Relaxed point defects in Zn2BeO3 (Imm2)

Each is one defect in a periodic cell, named by the atoms that it adds and removes. Nearby atoms may have rearranged, and its site needn't be the most stable one. Unless it was free, the lattice is the bulk crystal's, which may come from another functional.

One interstitial Zn atom (Be16O48Zn33, charge +2), relaxed in r2SCAN:
97
Lattice="5.9698 0 -8.7438 5.9698 0 8.7438 5.9698 -9.1037 0" pbc="T T T"
O 8.955 -4.563 -7.434
Zn 10.42 -7.643 -6.542
Be 10.444 -4.587 -6.543
Zn 7.403 -1.585 -6.39
O 10.459 -5.93 -5.632
O 7.467 -3.273 -5.59
O 7.438 -0.003 -5.296
O 4.464 -0.003 -5.244
Zn 8.964 -6.031 -4.366
Be 8.937 -0.001 -4.371
Zn 11.92 -6.008 -4.333
Zn 5.951 -3.097 -4.335
Zn 8.96 -3.128 -4.317
Be 2.97 -0.003 -4.336
Be 5.919 -0.002 -4.344
O 11.939 -7.756 -3.461
O 5.966 -1.35 -3.461
O 8.907 -1.356 -3.493
O 8.952 -7.762 -3.422
O 5.98 -4.551 -3.028
O 8.964 -4.585 -3.029
O 11.95 -4.554 -3.028
Zn 7.388 -7.551 -2.301
Zn 10.454 -7.593 -2.2
Zn 13.423 -7.626 -2.191
Zn 4.483 -1.511 -2.196
Zn 7.45 -1.48 -2.193
Zn 10.406 -1.498 -2.244
Be 4.488 -4.552 -2.145
Be 7.472 -4.554 -2.142
Be 10.457 -4.555 -2.144
Be 13.443 -4.552 -2.143
O 7.468 -3.196 -1.25
O 10.448 -3.187 -1.257
O 7.473 -5.922 -1.235
O 10.469 -5.907 -1.233
O 13.439 -5.909 -1.25
O 4.5 -3.2 -1.233
O 0.87 0 -1.237
O 4.71 0.001 -0.924
O 7.475 -0.002 -0.878
O 10.198 -0.001 -0.945
Be 11.528 0.001 -0.152
Zn 5.962 -6.004 -0.002
Zn 8.978 -5.989 0
Zn 11.963 -6.034 0.024
Zn 14.927 -6.048 0.007
Zn 3.008 -3.122 -0.001
Zn 5.992 -3.07 0.026
Zn 8.956 -3.061 0.007
Zn 11.933 -3.102 -0.001
Be 6.147 -0.001 0.014
Be 8.87 -0.002 0.014
Be 3.876 -0.001 0.335
Zn 1.675 -0.002 0.435
O 5.986 -7.795 0.897
O 9.062 -7.805 0.915
O 14.911 -7.763 0.945
O 3.094 -1.303 0.912
O 8.944 -1.345 0.944
O 11.961 -1.312 0.898
O 11.928 -7.773 0.959
O 5.958 -1.331 0.961
O 5.973 -4.556 1.317
O 8.955 -4.545 1.309
O 11.944 -4.55 1.316
Zn 13.443 -7.641 2.226
Be 13.438 -4.587 2.198
Be 7.469 -4.52 2.198
Be 10.445 -4.52 2.2
Zn 7.477 -1.465 2.225
Zn 10.426 -1.467 2.199
Zn 10.537 -7.548 2.331
Zn 4.564 -1.559 2.331
Zn 7.395 -7.522 2.355
O 13.441 -5.915 3.116
O 10.43 -5.835 3.14
O 4.459 -3.272 3.141
O 7.471 -3.192 3.116
O 10.459 -3.178 3.11
O 7.466 -5.835 3.154
O 4.437 -0.001 3.469
O 7.457 -0.002 3.52
Zn 8.961 -5.979 4.426
Zn 11.95 -5.964 4.371
Zn 5.981 -3.142 4.37
Zn 8.966 -3.076 4.378
Be 5.944 -0.002 4.369
O 11.862 -7.724 5.205
O 5.889 -1.382 5.205
O 8.909 -7.75 5.252
O 8.951 -1.346 5.324
O 8.965 -4.522 5.714
Zn 7.384 -1.556 6.443
Zn 10.409 -7.609 6.498
O 10.447 -5.92 7.485
O 7.473 -3.184 7.509

One interstitial Be atom (Be17O48Zn32, charge +2), loosely relaxed in r2SCAN:
97
Lattice="5.9698 0 -8.7438 5.9698 0 8.7438 5.9698 -9.1037 0" pbc="T T T"
O 8.953 -4.442 -7.487
Zn 10.451 -7.644 -6.566
Be 8.953 -3.083 -6.64
Zn 7.303 -1.278 -6.536
O 7.604 -3.171 -5.729
O 10.458 -5.897 -5.649
O 10.453 -9.097 -5.251
O 13.431 -9.032 -5.218
Be 8.955 -9.096 -4.361
Zn 8.958 -6.059 -4.389
Zn 11.939 -6.071 -4.354
Zn 5.993 -3.085 -4.378
Be 11.933 -9.085 -4.337
Zn 8.952 -3.052 -4.158
O 6.007 -1.36 -3.477
O 8.954 -7.761 -3.44
O 11.914 -7.769 -3.403
O 8.955 -1.306 -3.42
O 6.011 -4.562 -3.101
O 8.955 -4.603 -3.064
O 11.898 -4.564 -3.1
Zn 13.426 -7.604 -2.175
Be 4.511 -4.556 -2.216
Be 7.467 -4.577 -2.162
Be 10.441 -4.577 -2.162
Be 13.398 -4.553 -2.215
Zn 4.498 -1.454 -2.245
Zn 7.456 -1.463 -2.15
Zn 7.488 -7.642 -2.149
Zn 10.421 -7.643 -2.149
Zn 10.453 -1.462 -2.149
O 13.42 -5.866 -1.258
O 4.556 -3.191 -1.336
O 7.478 -3.214 -1.273
O 10.429 -3.214 -1.273
O 7.476 -5.913 -1.239
O 10.438 -5.914 -1.24
O 13.427 -9.083 -0.878
O 16.421 -9.083 -0.877
O 1.526 -0.06 -0.847
O 4.444 -0.06 -0.848
Zn 2.984 -3.085 -0.301
Be 14.923 -9.085 0.01
Zn 8.958 -6.055 0.03
Zn 5.979 -6.045 -0.008
Zn 11.934 -6.043 -0.005
Zn 14.923 -6.024 -0.036
Zn 5.992 -3.083 -0.015
Zn 8.952 -3.085 0.007
Zn 11.914 -3.081 -0.016
Be 2.985 -0.018 -0.002
Be 5.989 -0.001 0.006
Be 11.92 -0.001 0.006
O 5.98 -7.766 0.925
O 11.93 -7.765 0.926
O 14.924 -7.72 0.918
O 6.012 -1.358 0.906
O 11.896 -1.358 0.907
O 8.952 -1.339 0.911
O 8.957 -7.832 0.955
O 2.986 -1.648 1.124
O 5.993 -4.554 1.302
O 8.955 -4.559 1.321
O 11.917 -4.552 1.302
Zn 7.458 -7.568 2.19
Zn 10.455 -7.571 2.194
Zn 13.429 -7.64 2.179
Be 4.636 -4.623 2.189
Be 13.275 -4.623 2.19
Be 7.485 -4.546 2.209
Be 10.425 -4.545 2.21
Zn 7.501 -1.467 2.198
Zn 10.404 -1.47 2.195
Zn 4.639 -1.282 2.208
O 4.333 -3.173 3.015
O 7.461 -5.878 3.131
O 10.448 -5.878 3.13
O 13.422 -5.896 3.098
O 7.429 -3.195 3.116
O 10.478 -3.194 3.116
O 13.425 -9.094 3.493
O 10.448 -9.035 3.528
Be 8.954 -9.058 4.415
Be 11.946 -9.086 4.408
Zn 11.938 -6.07 4.389
Zn 8.955 -6.019 4.39
Zn 5.945 -3.089 4.366
Zn 8.954 -3.082 4.361
O 11.964 -7.769 5.341
O 8.954 -7.729 5.326
O 5.931 -1.362 5.266
O 8.954 -1.348 5.277
O 8.954 -4.537 5.677
Zn 7.439 -1.452 6.499
Zn 10.452 -7.608 6.57
O 7.383 -3.189 7.41
O 10.459 -5.868 7.485

O in place of one Zn atom (Be16O49Zn31, charge +2), relaxed in r2SCAN:
96
Lattice="5.9698 0 -8.7438 5.9698 0 8.7438 5.9698 -9.1037 0" pbc="T T T"
O 8.856 -4.553 -7.444
Zn 10.442 -7.637 -6.565
Zn 7.455 -1.46 -6.545
Be 10.013 -4.569 -6.37
O 10.411 -5.888 -5.65
O 7.461 -3.201 -5.62
O 10.433 -9.097 -5.239
O 13.449 -9.089 -5.243
Be 11.94 -9.083 -4.363
Zn 11.945 -6.004 -4.412
Zn 5.972 -3.044 -4.363
Zn 8.943 -3.05 -4.357
Zn 8.927 -6.068 -4.328
O 11.942 -7.722 -3.472
O 8.976 -1.343 -3.452
O 8.946 -7.771 -3.411
O 5.972 -1.322 -3.438
O 11.947 -4.556 -3.088
O 8.954 -4.548 -3.081
O 5.97 -4.526 -3.045
Zn 10.469 -7.629 -2.187
Zn 13.414 -7.636 -2.188
Be 13.426 -4.553 -2.176
Be 4.489 -4.476 -2.213
Be 7.471 -4.501 -2.212
Be 10.461 -4.548 -2.182
Zn 10.468 -1.477 -2.185
Zn 4.455 -1.413 -2.208
Zn 7.484 -1.425 -2.205
Zn 7.448 -7.651 -2.15
O 7.542 -5.877 -1.325
O 10.444 -5.897 -1.263
O 13.437 -5.902 -1.261
O 4.441 -3.172 -1.275
O 7.507 -3.186 -1.272
O 10.459 -3.21 -1.274
O 10.459 -9.096 -0.87
O 13.428 -9.101 -0.871
O 1.488 -0.015 -0.871
O 10.452 -0.013 -0.868
Zn 5.976 -2.89 -0.176
O 5.892 -5.856 -0.134
Be 8.956 -9.102 0.019
Be 11.943 -9.086 0.02
Zn 14.885 -6.052 0.028
Zn 8.953 -6.045 -0.003
Zn 11.934 -6.036 0.003
Zn 8.998 -3.056 0.004
Zn 11.943 -3.096 -0.006
Zn 2.95 -3.049 0.004
Be 8.954 -0.003 0.023
Be 11.941 -0.032 0.018
O 5.873 -4.882 0.674
O 11.942 -7.753 0.932
O 14.913 -7.756 0.93
O 8.965 -7.749 0.92
O 5.977 -1.363 0.944
O 11.941 -1.386 0.928
O 2.984 -1.344 0.934
O 8.962 -1.35 0.933
O 5.966 -7.883 1.022
O 9.055 -4.56 1.297
O 11.943 -4.562 1.31
Zn 7.467 -7.633 2.168
Zn 10.451 -7.625 2.193
Zn 13.422 -7.631 2.205
Be 10.533 -4.555 2.214
Be 13.351 -4.553 2.218
Zn 4.466 -1.451 2.194
Zn 7.489 -1.459 2.198
Zn 10.458 -1.463 2.201
Be 7.917 -4.57 2.386
O 7.508 -5.89 3.094
O 10.462 -5.899 3.131
O 13.426 -5.899 3.135
O 4.468 -3.235 3.055
O 7.483 -3.24 3.064
O 10.45 -3.206 3.125
O 10.452 -9.097 3.496
O 7.459 0 3.499
Zn 5.972 -3.098 4.335
Be 8.973 -9.095 4.387
Zn 8.997 -6.072 4.412
Zn 11.942 -6.023 4.405
Zn 8.976 -3.061 4.401
Be 5.97 -0.004 4.384
Be 8.941 0 4.388
O 8.975 -7.765 5.342
O 11.941 -7.757 5.32
O 5.966 -1.376 5.265
O 8.931 -1.35 5.295
O 8.98 -4.567 5.682
Zn 10.475 -7.658 6.598
Zn 7.435 -1.479 6.559
O 10.402 -5.865 7.479
O 7.459 -3.214 7.471

O in place of one Zn atom (Be16O49Zn31, charge -2), loosely relaxed in r2SCAN:
96
Lattice="5.9698 0 -8.7438 5.9698 0 8.7438 5.9698 -9.1037 0" pbc="T T T"
O 8.979 -4.54 -7.422
Zn 10.499 -7.545 -6.622
Be 7.468 -4.563 -6.555
Zn 7.438 -1.422 -6.588
Be 10.397 -4.509 -6.433
O 7.454 -3.188 -5.675
O 10.424 -5.89 -5.585
O 10.447 -9.085 -5.26
O 13.437 -9.088 -5.258
Be 8.974 -9.103 -4.382
Be 11.942 -9.079 -4.365
Zn 11.942 -6.042 -4.366
Zn 5.968 -3.041 -4.415
Zn 8.892 -3.039 -4.355
Be 8.938 -0.001 -4.379
Zn 8.933 -6.057 -4.327
O 8.946 -7.789 -3.455
O 5.971 -1.332 -3.459
O 11.944 -7.752 -3.411
O 8.946 -1.328 -3.443
O 11.942 -4.577 -3.052
O 5.971 -4.5 -3.142
O 9.008 -4.523 -3.122
Zn 7.405 -7.66 -2.168
Zn 10.406 -7.591 -2.169
Zn 13.48 -7.589 -2.164
Be 7.471 -4.58 -2.234
Be 10.43 -4.57 -2.17
Be 13.453 -4.569 -2.167
Zn 4.485 -1.465 -2.186
Zn 7.456 -1.465 -2.185
Zn 10.443 -1.503 -2.196
O 7.539 -5.928 -1.503
O 4.43 -3.21 -1.329
O 7.502 -3.21 -1.321
O 10.438 -3.22 -1.268
O 10.419 -5.89 -1.22
O 13.47 -5.887 -1.217
O 10.448 -9.101 -0.891
O 1.503 -0.049 -0.894
O 7.465 0 -0.89
O 10.441 -0.049 -0.893
Zn 5.962 -3.326 -0.14
Be 8.945 -9.095 0.003
Be 14.938 -9.094 0.004
Zn 11.944 -6.095 -0.017
Zn 8.706 -5.997 -0.034
Zn 15.2 -5.994 -0.027
Zn 11.939 -3.194 -0.025
Zn 2.992 -3.081 -0.004
Zn 8.944 -3.083 -0.003
Be 11.942 -0.08 0.034
Be 5.971 -0.05 -0.001
O 5.925 -5.247 0.495
O 5.969 -1.454 0.837
O 11.94 -7.82 0.94
O 8.953 -7.736 0.897
O 14.934 -7.735 0.898
O 11.941 -1.493 0.872
O 2.986 -1.343 0.916
O 8.952 -1.343 0.915
O 5.972 -8.031 1.036
O 11.94 -4.617 1.309
O 8.929 -4.545 1.319
O 5.97 -4.311 1.695
Zn 7.421 -7.556 2.123
Zn 4.503 -1.507 2.139
Zn 7.433 -1.509 2.138
Zn 10.424 -7.626 2.169
Zn 13.459 -7.626 2.166
Be 10.443 -4.564 2.188
Zn 10.472 -1.419 2.153
Be 7.514 -4.515 2.307
O 10.445 -5.903 3.114
O 13.439 -5.904 3.113
O 10.455 -3.186 3.065
O 7.491 -5.895 3.157
O 4.432 -3.151 3.198
O 7.505 -3.156 3.193
O 4.477 -0.025 3.45
O 7.466 -0.025 3.447
Be 5.972 -0.021 4.345
Zn 8.983 -6.057 4.42
Zn 11.942 -6.033 4.39
Zn 5.97 -3.096 4.404
Zn 9.016 -3.036 4.381
O 11.943 -7.793 5.232
O 8.966 -7.791 5.29
O 5.97 -1.352 5.29
O 8.967 -1.327 5.296
O 8.903 -4.518 5.617
Be 10.433 -4.584 6.507
Zn 7.47 -1.498 6.542
Zn 10.51 -7.665 6.573
O 10.37 -5.936 7.23
O 7.469 -3.215 7.473

O in place of one Zn atom (Be16O49Zn31, charge +1, atomic moments summing to 0.9 μB), loosely relaxed in r2SCAN:
96
Lattice="5.9698 0 -8.7438 5.9698 0 8.7438 5.9698 -9.1037 0" pbc="T T T"
Be 5.992 -0.059 -8.709
O 8.81 -4.549 -7.449
Zn 10.466 -7.642 -6.58
Be 10.197 -4.606 -6.573
Zn 7.462 -1.456 -6.547
O 10.41 -5.904 -5.669
O 7.46 -3.195 -5.62
O 13.469 -9.082 -5.238
O 4.473 -0.007 -5.242
Be 11.952 -9.082 -4.37
Zn 8.946 -6.056 -4.351
Zn 11.932 -6.008 -4.432
Zn 8.988 -3.07 -4.411
Zn 5.986 -3.041 -4.363
Be 2.985 -0.001 -4.364
O 11.942 -7.722 -3.476
O 8.987 -1.361 -3.465
O 8.951 -7.772 -3.431
O 5.991 -1.319 -3.441
O 11.955 -4.558 -3.102
O 8.979 -4.534 -3.104
O 5.955 -4.525 -3.047
Zn 10.46 -7.603 -2.193
Zn 13.409 -7.648 -2.193
Be 13.425 -4.567 -2.182
Be 7.48 -4.526 -2.2
Be 10.453 -4.548 -2.194
Be 4.503 -4.42 -2.206
Zn 7.504 -1.462 -2.207
Zn 10.467 -1.484 -2.189
Zn 4.466 -1.385 -2.223
Zn 7.463 -7.655 -2.148
O 7.563 -5.892 -1.385
O 10.428 -5.885 -1.264
O 13.421 -5.915 -1.272
O 7.495 -3.198 -1.264
O 10.46 -3.213 -1.277
O 4.439 -3.111 -1.309
O 10.469 -9.077 -0.878
O 1.507 -0.034 -0.879
O 7.471 -0.011 -0.882
O 10.456 -0.019 -0.865
Zn 5.966 -2.937 -0.132
Be 11.954 -9.089 0.014
Zn 8.892 -6.04 -0.014
Zn 11.904 -6.044 -0.007
O 5.6 -5.719 0
Zn 2.966 -3.056 -0.008
Zn 8.991 -3.073 -0.004
Zn 11.949 -3.124 -0.016
Be 2.997 0 0.016
Be 8.958 -0.015 0.023
Zn 14.8 -6.061 0.074
O 11.955 -7.754 0.931
O 14.912 -7.774 0.936
O 8.977 -7.748 0.915
O 5.495 -4.637 0.868
O 8.972 -1.363 0.932
O 11.955 -1.431 0.919
O 2.996 -1.345 0.933
O 5.992 -1.347 0.937
O 5.992 -7.95 1.038
O 9.054 -4.566 1.3
O 11.937 -4.577 1.311
Zn 7.477 -7.621 2.16
Zn 10.456 -7.626 2.185
Zn 13.424 -7.626 2.217
Be 10.533 -4.564 2.214
Be 13.37 -4.55 2.218
Zn 4.486 -1.463 2.185
Zn 7.494 -1.465 2.193
Zn 10.476 -1.473 2.194
Be 7.904 -4.568 2.378
O 4.5 -3.256 3.009
O 7.522 -5.886 3.102
O 10.463 -5.906 3.135
O 13.417 -5.898 3.143
O 7.508 -3.238 3.076
O 10.457 -3.216 3.13
O 10.461 -9.098 3.493
O 7.456 -0.003 3.499
Zn 5.971 -3.1 4.319
Be 8.984 -9.102 4.393
Zn 9.003 -6.088 4.418
Zn 11.945 -6.025 4.412
Zn 8.991 -3.075 4.415
Be 5.969 -0.003 4.392
O 11.933 -7.759 5.337
O 5.97 -1.379 5.264
O 8.936 -1.352 5.285
O 9.001 -7.77 5.372
O 9 -4.588 5.697
Zn 10.492 -7.641 6.64
Zn 7.445 -1.492 6.551
O 7.463 -3.227 7.461
O 10.445 -5.768 7.63

O in place of one Zn atom (Be16O49Zn31, charge -1, atomic moments summing to 0.9 μB), loosely relaxed in r2SCAN:
96
Lattice="5.9698 0 -8.7438 5.9698 0 8.7438 5.9698 -9.1037 0" pbc="T T T"
O 8.955 -4.553 -7.435
Zn 10.478 -7.606 -6.616
Zn 7.444 -1.446 -6.568
Be 10.328 -4.548 -6.47
O 7.459 -3.201 -5.66
O 10.424 -5.904 -5.627
O 13.446 -9.098 -5.25
O 10.433 -9.099 -5.25
Be 8.959 -9.1 -4.364
Be 11.94 -9.088 -4.371
Be 14.921 -9.101 -4.363
Zn 11.939 -6.042 -4.391
Zn 5.972 -3.058 -4.395
Zn 8.929 -3.063 -4.376
Zn 8.94 -6.061 -4.34
O 5.972 -1.338 -3.461
O 8.962 -1.348 -3.459
O 8.932 -7.778 -3.431
O 11.935 -7.75 -3.439
O 11.94 -4.575 -3.077
O 5.972 -4.516 -3.097
O 8.987 -4.537 -3.11
Zn 10.421 -7.619 -2.179
Zn 13.444 -7.615 -2.179
Be 7.462 -4.567 -2.189
Be 10.438 -4.578 -2.184
Be 13.443 -4.575 -2.187
Zn 4.472 -1.454 -2.204
Zn 7.471 -1.454 -2.203
Zn 10.451 -1.495 -2.192
Zn 7.409 -7.636 -2.127
O 7.539 -5.903 -1.391
O 4.436 -3.192 -1.302
O 7.502 -3.191 -1.299
O 10.444 -3.23 -1.282
O 10.441 -5.904 -1.247
O 13.446 -5.9 -1.247
O 1.508 -0.05 -0.886
O 10.434 -0.051 -0.886
O 4.485 -0.007 -0.886
O 7.456 -0.005 -0.887
Zn 5.968 -3.057 -0.138
Zn 11.946 -6.069 -0.013
Zn 8.842 -6.025 -0.025
Zn 15.049 -6.022 -0.028
Zn 11.941 -3.161 -0.027
Zn 2.969 -3.083 -0.009
Zn 8.97 -3.079 -0.006
Be 11.941 -0.06 0.05
Be 2.98 -0.005 0.01
Be 5.971 -0.013 0.01
Be 8.962 -0.002 0.008
O 5.968 -5.267 0.292
O 8.97 -7.753 0.908
O 11.941 -7.782 0.933
O 14.913 -7.75 0.903
O 11.941 -1.472 0.891
O 2.988 -1.358 0.922
O 5.972 -1.38 0.899
O 8.955 -1.354 0.922
O 5.969 -7.976 1.016
O 8.955 -4.552 1.31
O 11.941 -4.598 1.309
O 5.966 -4.393 1.451
Zn 7.431 -7.602 2.124
Zn 10.437 -7.625 2.183
Zn 13.447 -7.626 2.179
Be 10.465 -4.565 2.2
Be 13.419 -4.566 2.198
Zn 4.484 -1.472 2.173
Zn 7.46 -1.471 2.174
Zn 10.471 -1.447 2.175
Be 7.585 -4.547 2.275
O 7.487 -5.903 3.117
O 10.452 -5.905 3.121
O 13.432 -5.907 3.118
O 4.465 -3.191 3.125
O 7.474 -3.191 3.124
O 10.454 -3.199 3.085
O 4.482 -0.008 3.478
O 7.459 -0.007 3.477
Zn 8.971 -6.065 4.403
Zn 11.944 -6.028 4.399
Zn 5.969 -3.1 4.387
Zn 8.982 -3.064 4.367
Be 5.97 -0.004 4.377
O 8.972 -7.779 5.314
O 11.941 -7.773 5.28
O 5.97 -1.363 5.28
O 8.95 -1.348 5.284
O 8.923 -4.537 5.632
Zn 7.46 -1.494 6.547
Zn 10.499 -7.639 6.612
Be 10.45 -4.566 6.551
O 10.377 -5.905 7.346
O 7.463 -3.227 7.459

O in place of one Be atom (Be15O49Zn32, charge +2), loosely relaxed in r2SCAN:
96
Lattice="5.9698 0 -8.7438 5.9698 0 8.7438 5.9698 -9.1037 0" pbc="T T T"
O 5.977 -0.006 -8.515
O 8.956 -4.553 -7.438
Be 7.467 -4.551 -6.554
Be 10.441 -4.552 -6.554
Zn 10.309 -7.627 -6.482
Zn 7.6 -1.482 -6.48
O 10.464 -5.909 -5.649
O 7.448 -3.198 -5.645
O 4.477 -0.001 -5.25
O 7.466 0 -5.251
Zn 8.955 -6.004 -4.381
Zn 11.941 -6.018 -4.353
Zn 8.955 -3.101 -4.38
Zn 5.97 -3.09 -4.35
Be 2.977 0.001 -4.348
Be 5.971 0 -4.344
Be 8.967 0 -4.348
O 11.942 -7.753 -3.459
O 8.986 -7.735 -3.485
O 5.97 -1.352 -3.459
O 8.924 -1.369 -3.488
O 5.971 -4.56 -3.057
O 8.954 -4.553 -3.062
O 11.94 -4.547 -3.059
Zn 7.498 -7.613 -2.228
Zn 10.459 -7.64 -2.185
Zn 13.424 -7.637 -2.184
Be 10.445 -4.562 -2.175
Be 13.436 -4.56 -2.175
Be 4.471 -4.547 -2.178
Be 7.47 -4.544 -2.177
Zn 4.486 -1.467 -2.186
Zn 7.454 -1.463 -2.185
Zn 10.413 -1.496 -2.232
O 7.48 -5.915 -1.26
O 10.453 -5.907 -1.266
O 13.43 -5.905 -1.265
O 4.48 -3.201 -1.265
O 7.456 -3.198 -1.265
O 10.431 -3.192 -1.262
O 1.918 -0.002 -1.093
O 10.023 -0.003 -1.096
O 13.356 -9.103 -0.865
O 4.557 -0.002 -0.866
Zn 5.971 -5.9 -0.086
Zn 11.939 -3.179 -0.08
Be 11.94 -9.102 0.02
Zn 8.981 -6.019 0.003
Zn 11.942 -6.044 -0.002
Zn 14.904 -6.022 0.003
Zn 3.005 -3.083 0.002
Zn 8.93 -3.086 0.002
Zn 5.965 -3.046 -0.002
Be 3.12 -0.002 -0.014
Be 8.822 -0.003 -0.015
O 8.972 -7.756 0.923
O 14.914 -7.758 0.923
O 11.941 -7.748 0.941
O 2.999 -1.349 0.926
O 5.97 -1.349 0.946
O 8.941 -1.35 0.924
O 5.975 -7.952 1.008
O 11.941 -1.191 1.01
O 5.971 -4.57 1.295
O 8.956 -4.552 1.307
O 11.94 -4.528 1.294
Zn 10.472 -7.631 2.211
Zn 13.411 -7.631 2.209
Be 7.471 -4.551 2.191
Be 10.444 -4.551 2.192
Zn 4.499 -1.475 2.212
Zn 7.441 -1.475 2.213
Zn 7.607 -7.625 2.262
Zn 10.306 -1.483 2.264
O 7.448 -5.909 3.094
O 10.451 -5.892 3.107
O 13.43 -5.892 3.105
O 4.48 -3.214 3.107
O 7.461 -3.214 3.109
O 10.462 -3.198 3.099
O 4.481 0 3.506
O 7.461 0 3.506
Zn 8.955 -6.003 4.364
Zn 11.942 -6.02 4.376
Zn 5.969 -3.087 4.375
Zn 8.956 -3.101 4.366
Be 5.972 0 4.401
O 11.942 -7.751 5.313
O 8.926 -7.735 5.258
O 5.969 -1.355 5.31
O 8.985 -1.368 5.258
O 8.956 -4.553 5.682
Zn 10.416 -7.614 6.514
Zn 7.494 -1.494 6.512
O 10.433 -5.918 7.483
O 7.476 -3.19 7.482

O in place of one Be atom (Be15O49Zn32, charge -2), loosely relaxed in r2SCAN:
96
Lattice="5.9698 0 -8.7438 5.9698 0 8.7438 5.9698 -9.1037 0" pbc="T T T"
O 8.951 -4.573 -7.439
Zn 10.403 -7.664 -6.597
Be 10.452 -4.558 -6.553
Zn 7.459 -1.472 -6.596
O 10.445 -5.917 -5.653
O 7.455 -3.234 -5.648
O 10.457 -9.089 -5.277
O 13.43 -9.089 -5.277
Be 11.941 -9.101 -4.374
Zn 8.964 -6.063 -4.353
Zn 11.94 -6.07 -4.396
Zn 8.931 -3.119 -4.407
Zn 5.972 -3.048 -4.389
Be 8.943 -9.103 -4.349
Be 8.968 -0.002 -4.348
O 8.946 -7.761 -3.453
O 8.923 -1.399 -3.546
O 5.972 -1.333 -3.45
O 11.941 -7.77 -3.443
O 8.978 -4.555 -3.084
O 11.939 -4.607 -3.071
O 5.969 -4.516 -3.066
Zn 10.411 -7.695 -2.181
Zn 13.47 -7.696 -2.181
Be 10.451 -4.605 -2.171
Be 13.427 -4.605 -2.172
Be 7.504 -4.508 -2.193
Zn 10.427 -1.571 -2.212
Zn 4.434 -1.407 -2.192
Zn 7.51 -1.408 -2.191
Zn 7.424 -7.705 -1.961
O 10.454 -5.952 -1.27
O 13.425 -5.952 -1.272
O 7.528 -5.817 -1.283
O 10.452 -3.284 -1.253
O 4.463 -3.156 -1.274
O 7.474 -3.158 -1.274
O 2.18 -0.174 -1.185
O 9.77 -0.174 -1.181
O 4.645 -0.006 -0.832
O 7.298 -0.005 -0.831
O 5.973 -7.998 -0.382
Zn 5.968 -5.753 -0.152
Zn 11.942 -6.073 -0.008
Zn 14.909 -6.053 0.003
Zn 8.969 -6.049 0.005
Zn 2.969 -3.07 0.012
Zn 8.97 -3.065 0.01
Zn 11.941 -3.084 0.017
Zn 5.968 -2.964 -0.023
Be 3.164 -0.069 -0.013
Be 8.781 -0.069 -0.014
Be 11.941 -9.098 0.071
O 9.004 -7.785 0.917
O 14.88 -7.786 0.918
O 11.942 -7.748 0.997
O 5.972 -7.367 0.989
O 11.941 -1.495 1.008
O 3.069 -1.38 0.983
O 8.872 -1.378 0.985
O 5.97 -1.331 1.02
O 8.96 -4.57 1.305
O 11.941 -4.622 1.305
O 5.97 -4.455 1.299
Zn 7.51 -7.665 2.145
Zn 10.452 -1.471 2.147
Zn 10.453 -7.629 2.233
Zn 13.431 -7.629 2.235
Be 7.459 -4.56 2.19
Be 10.474 -4.576 2.208
Be 13.407 -4.578 2.208
Zn 4.496 -1.49 2.277
Zn 7.446 -1.493 2.278
O 7.466 -5.918 3.09
O 4.488 -3.242 3.133
O 7.454 -3.246 3.134
O 10.457 -3.234 3.098
O 10.458 -5.905 3.154
O 13.421 -5.907 3.155
O 10.472 -9.094 3.533
O 13.408 -9.095 3.534
Zn 8.979 -3.12 4.338
Zn 8.945 -6.064 4.394
Zn 5.97 -3.127 4.397
Be 11.94 -9.09 4.458
Zn 11.939 -6.064 4.46
O 8.993 -1.397 5.194
O 8.965 -7.762 5.291
O 5.971 -1.389 5.309
O 11.94 -7.778 5.403
O 8.932 -4.556 5.661
Zn 7.488 -1.575 6.526
Be 10.405 -4.509 6.554
Zn 10.484 -7.71 6.78
O 10.38 -5.821 7.46
O 7.458 -3.284 7.489
